Relaxed structures: Fm-3m KBr(110) on Pmn21 AgCd2GaS4(100)

3 cells of KBr(110) on 2 of AgCd2GaS4(100), with [001] along [001]; the film is strained by +1.0% and −0.6% in the plane and +0.3% along its normal. The learned potential PET-MAD placed the film on the substrate, for up to three pairs of terminations. DFT then relaxed up to 6 Å on each side of the interface, with the rest of the substrate held and the rest of the film rigid, and the same atoms of each slab alone.

The interface (12 Ag, 24 Br, 24 Cd, 12 Ga, 24 K and 48 S atoms), relaxed in r2SCAN+rVV10:
144
Lattice="6.6091 0 0 0 13.8047 0 0 0 56" pbc="T T F"
S 2.26 1.436 7.352
S 5.91 5.937 7.448
S 2.26 8.338 7.352
S 5.91 12.839 7.448
Ga 0.283 0.88 8.079
Ag 3.529 6.31 8.061
Ga 0.283 7.782 8.079
Ag 3.529 13.212 8.061
Cd 3.299 2.227 9.505
S 5.863 2.232 9.532
Cd 0.031 4.655 9.482
Cd 3.299 9.129 9.505
S 5.863 9.135 9.532
Cd 0.031 11.557 9.482
S 2.572 4.667 9.735
S 2.572 11.569 9.735
S 2.583 0.945 11.601
S 5.599 5.622 11.604
Ga 3.32 5.684 11.629
S 2.583 7.848 11.601
S 5.599 12.524 11.604
Ga 3.32 12.586 11.629
Ag 0.047 1.029 11.693
Ag 0.047 7.931 11.693
S 2.567 4.667 13.52
S 2.567 11.569 13.52
Cd 3.335 2.244 13.635
Cd 3.335 9.146 13.635
Cd 0.03 4.659 13.68
Cd 0.03 11.561 13.68
S 5.872 2.236 13.795
S 5.872 9.138 13.795
Ga 0.011 1.214 15.691
S 2.287 1.226 15.691
Ag 3.312 5.79 15.691
S 5.847 5.974 15.691
Ga 0.011 8.116 15.691
S 2.287 8.129 15.691
Ag 3.312 12.692 15.691
S 5.847 12.876 15.691
S 5.872 2.236 17.587
S 5.872 9.138 17.587
Cd 3.335 2.244 17.747
Cd 0.03 4.659 17.702
Cd 3.335 9.146 17.747
Cd 0.03 11.561 17.702
S 2.567 4.667 17.862
S 2.567 11.569 17.862
S 2.542 0.928 19.759
Ag 0.008 1.112 19.759
Ga 3.316 5.688 19.759
S 5.591 5.676 19.759
S 2.542 7.831 19.759
Ag 0.008 8.015 19.759
Ga 3.316 12.591 19.759
S 5.591 12.578 19.759
S 2.567 4.667 21.655
S 2.567 11.569 21.655
Cd 3.335 2.244 21.77
Cd 0.03 4.659 21.815
Cd 3.335 9.146 21.77
Cd 0.03 11.561 21.815
S 5.872 2.236 21.93
S 5.872 9.138 21.93
Ga 0.011 1.214 23.826
S 2.287 1.226 23.826
Ag 3.312 5.79 23.826
S 5.847 5.974 23.826
Ga 0.011 8.116 23.826
S 2.287 8.129 23.826
Ag 3.312 12.692 23.826
S 5.847 12.876 23.826
S 5.879 2.304 25.712
S 5.864 9.135 25.714
Cd 3.347 2.26 25.821
Cd 0.039 4.753 25.888
Cd 3.325 9.055 25.931
S 2.565 11.482 25.932
Cd 0.018 11.571 25.866
S 2.589 4.671 25.979
S 2.37 0.837 27.701
Ga 3.313 12.528 27.807
Ga 3.356 5.668 27.887
S 2.513 7.78 27.941
Ag 6.544 8.044 27.906
S 5.593 12.653 27.892
Ag 6.406 1.322 28.02
S 5.647 5.597 28.051
Cd 3.628 2.316 29.19
S 2.618 4.545 29.706
S 2.617 11.631 29.742
Cd 0.153 4.054 29.769
Cd 3.382 9.224 29.846
Cd 0.107 11.403 29.826
S 5.835 9.129 30.041
S 5.687 1.909 30.387
K 3.945 13.229 32.177
Br 2.239 8.546 32.338
Br 0.502 12.82 32.342
K 4.013 4.166 32.511
Br 0.626 4.385 32.631
K 5.448 8.536 32.883
K 0.697 1.661 34.496
Br 4.009 1.69 34.637
K 1.295 10.907 34.74
Br 4.533 10.97 34.811
Br 4.573 6.294 34.925
K 1.349 6.381 34.868
Br 1.061 4.026 37.075
K 4.365 4.026 37.075
Br 1.061 8.627 37.075
K 4.365 8.627 37.075
Br 1.061 13.229 37.075
K 4.365 13.229 37.075
K 1.061 1.725 39.396
Br 4.365 1.725 39.396
K 1.061 6.327 39.396
Br 4.365 6.327 39.396
K 1.061 10.928 39.396
Br 4.365 10.928 39.396
Br 1.061 4.026 41.718
K 4.365 4.026 41.718
Br 1.061 8.627 41.718
K 4.365 8.627 41.718
Br 1.061 13.229 41.718
K 4.365 13.229 41.718
K 1.061 1.725 44.039
Br 4.365 1.725 44.039
K 1.061 6.327 44.039
Br 4.365 6.327 44.039
K 1.061 10.928 44.039
Br 4.365 10.928 44.039
Br 1.063 4.028 46.368
K 4.37 4.028 46.407
Br 1.063 8.629 46.368
K 4.37 8.629 46.407
Br 1.063 13.231 46.368
K 4.37 13.231 46.407
K 1.058 1.723 48.586
Br 4.365 1.731 48.648
K 1.058 6.325 48.586
Br 4.365 6.333 48.648
K 1.058 10.927 48.586
Br 4.365 10.934 48.648

The strained slab of Fm-3m KBr(110) alone (24 Br and 24 K atoms), relaxed in r2SCAN+rVV10:
48
Lattice="6.6091 0 0 0 13.8047 0 0 0 30.24" pbc="T T F"
Br 1.06 4.029 7.03
Br 1.06 8.63 7.03
Br 1.06 13.232 7.03
K 4.362 4.025 7.091
K 4.362 8.627 7.091
K 4.362 13.228 7.091
K 1.061 1.725 9.269
Br 4.364 1.727 9.308
K 1.061 6.327 9.269
Br 4.364 6.328 9.308
K 1.061 10.928 9.269
Br 4.364 10.93 9.308
Br 1.061 4.026 11.637
K 4.365 4.026 11.637
Br 1.061 8.627 11.637
K 4.365 8.627 11.637
Br 1.061 13.229 11.637
K 4.365 13.229 11.637
K 1.061 1.725 13.958
Br 4.365 1.725 13.958
K 1.061 6.327 13.958
Br 4.365 6.327 13.958
K 1.061 10.928 13.958
Br 4.365 10.928 13.958
Br 1.061 4.026 16.28
K 4.365 4.026 16.28
Br 1.061 8.627 16.28
K 4.365 8.627 16.28
Br 1.061 13.229 16.28
K 4.365 13.229 16.28
K 1.061 1.725 18.601
Br 4.365 1.725 18.601
K 1.061 6.327 18.601
Br 4.365 6.327 18.601
K 1.061 10.928 18.601
Br 4.365 10.928 18.601
Br 1.063 4.028 20.931
Br 1.063 8.629 20.931
Br 1.063 13.231 20.931
K 4.37 4.028 20.969
K 4.37 8.629 20.969
K 4.37 13.231 20.969
K 1.058 1.723 23.148
K 1.058 6.325 23.148
K 1.058 10.927 23.148
Br 4.365 1.731 23.21
Br 4.365 6.333 23.21
Br 4.365 10.934 23.21

The interface (12 Ag, 24 Br, 24 Cd, 12 Ga, 24 K and 48 S atoms), relaxed in r2SCAN+rVV10:
144
Lattice="6.6091 0 0 0 13.8047 0 0 0 56" pbc="T T F"
S 2.684 4.896 7.226
S 2.684 11.798 7.226
S 5.941 2.275 7.785
S 5.941 9.177 7.785
Cd 0.461 4.504 8.081
Cd 0.461 11.406 8.081
Cd 3.536 2.828 8.154
Cd 3.536 9.73 8.154
Ag 3.234 5.634 9.571
Ag 3.234 12.536 9.571
Ga 0.045 1.249 9.667
S 2.342 1.209 9.663
S 5.837 6.006 9.678
S 2.342 8.111 9.663
Ga 0.045 8.152 9.667
S 5.837 12.908 9.678
S 5.892 2.262 11.581
S 5.892 9.165 11.581
Cd 3.35 2.215 11.743
Cd 0.034 4.694 11.685
Cd 3.35 9.117 11.743
Cd 0.034 11.596 11.685
S 2.581 4.654 11.841
S 2.581 11.557 11.841
S 2.542 0.928 13.743
Ag 0.008 1.112 13.743
Ga 3.316 5.688 13.743
S 5.591 5.676 13.743
S 2.542 7.831 13.743
Ag 0.008 8.015 13.743
Ga 3.316 12.591 13.743
S 5.591 12.578 13.743
S 2.567 4.667 15.639
S 2.567 11.569 15.639
Cd 3.335 2.244 15.754
Cd 0.03 4.659 15.799
Cd 3.335 9.146 15.754
Cd 0.03 11.561 15.799
S 5.872 2.236 15.914
S 5.872 9.138 15.914
Ga 0.011 1.214 17.81
S 2.287 1.226 17.81
Ag 3.312 5.79 17.81
S 5.847 5.974 17.81
Ga 0.011 8.116 17.81
S 2.287 8.129 17.81
Ag 3.312 12.692 17.81
S 5.847 12.876 17.81
S 5.872 2.236 19.706
S 5.872 9.138 19.706
Cd 0.03 4.659 19.822
Cd 0.03 11.561 19.822
Cd 3.335 2.244 19.866
Cd 3.335 9.146 19.866
S 2.567 4.667 19.982
S 2.567 11.569 19.982
S 2.542 0.928 21.878
Ag 0.008 1.112 21.878
Ga 3.316 5.688 21.878
S 5.591 5.676 21.878
S 2.542 7.831 21.878
Ag 0.008 8.015 21.878
Ga 3.316 12.591 21.878
S 5.591 12.578 21.878
S 2.567 4.667 23.774
S 2.567 11.569 23.774
Cd 3.335 2.244 23.889
Cd 0.03 4.659 23.934
Cd 3.335 9.146 23.889
Cd 0.03 11.561 23.934
S 5.872 2.236 24.049
S 5.872 9.138 24.049
Ga 0.01 1.206 25.92
Ga 0.025 8.1 25.92
Ag 3.322 12.766 25.903
S 2.282 1.288 25.962
Ag 3.311 5.75 26.003
S 5.869 5.949 25.953
S 2.305 8.113 25.963
S 5.869 12.863 25.956
S 5.816 2.274 27.772
S 5.842 9.164 27.777
Cd 0.068 4.659 27.983
S 2.606 11.512 28.022
Cd 0.063 11.578 28.004
Cd 3.287 2.169 28.128
Cd 3.283 9.077 28.116
S 2.617 4.645 28.235
Ag 0.142 0.583 29.308
Ag 0.466 7.709 29.346
Ga 3.51 5.847 29.947
Ga 3.403 12.601 29.864
S 2.497 0.835 30.062
S 5.736 5.702 30.059
S 5.617 12.342 30.169
S 2.728 7.912 30.29
Br 2.508 11.204 31.738
K 6.131 9.779 31.995
Br 2.956 4.798 32.239
K 0.786 0.155 32.685
K 6.325 4.568 32.716
Br 4.245 0.513 33.106
Br 6.363 7.261 34.609
K 3.065 7.17 34.733
Br 0.133 11.61 34.861
K 3.455 11.892 34.891
K 3.487 2.692 34.998
Br 0.28 2.631 35.055
Br 3.298 0.313 37.201
K 6.603 0.313 37.201
Br 3.298 4.915 37.201
K 6.603 4.915 37.201
Br 3.298 9.516 37.201
K 6.603 9.516 37.201
K 3.298 2.614 39.522
Br 6.603 2.614 39.522
K 3.298 7.216 39.522
Br 6.603 7.216 39.522
K 3.298 11.817 39.522
Br 6.603 11.817 39.522
Br 3.298 0.313 41.844
K 6.603 0.313 41.844
Br 3.298 4.915 41.844
K 6.603 4.915 41.844
Br 3.298 9.516 41.844
K 6.603 9.516 41.844
K 3.298 2.614 44.165
Br 6.603 2.614 44.165
K 3.298 7.216 44.165
Br 6.603 7.216 44.165
K 3.298 11.817 44.165
Br 6.603 11.817 44.165
Br 3.301 0.315 46.495
K 6.608 0.315 46.533
Br 3.301 4.917 46.495
K 6.608 4.917 46.533
Br 3.301 9.518 46.495
K 6.608 9.518 46.533
K 3.296 2.612 48.712
K 3.296 7.214 48.712
K 3.296 11.816 48.712
Br 6.603 2.62 48.774
Br 6.603 7.222 48.774
Br 6.603 11.823 48.774
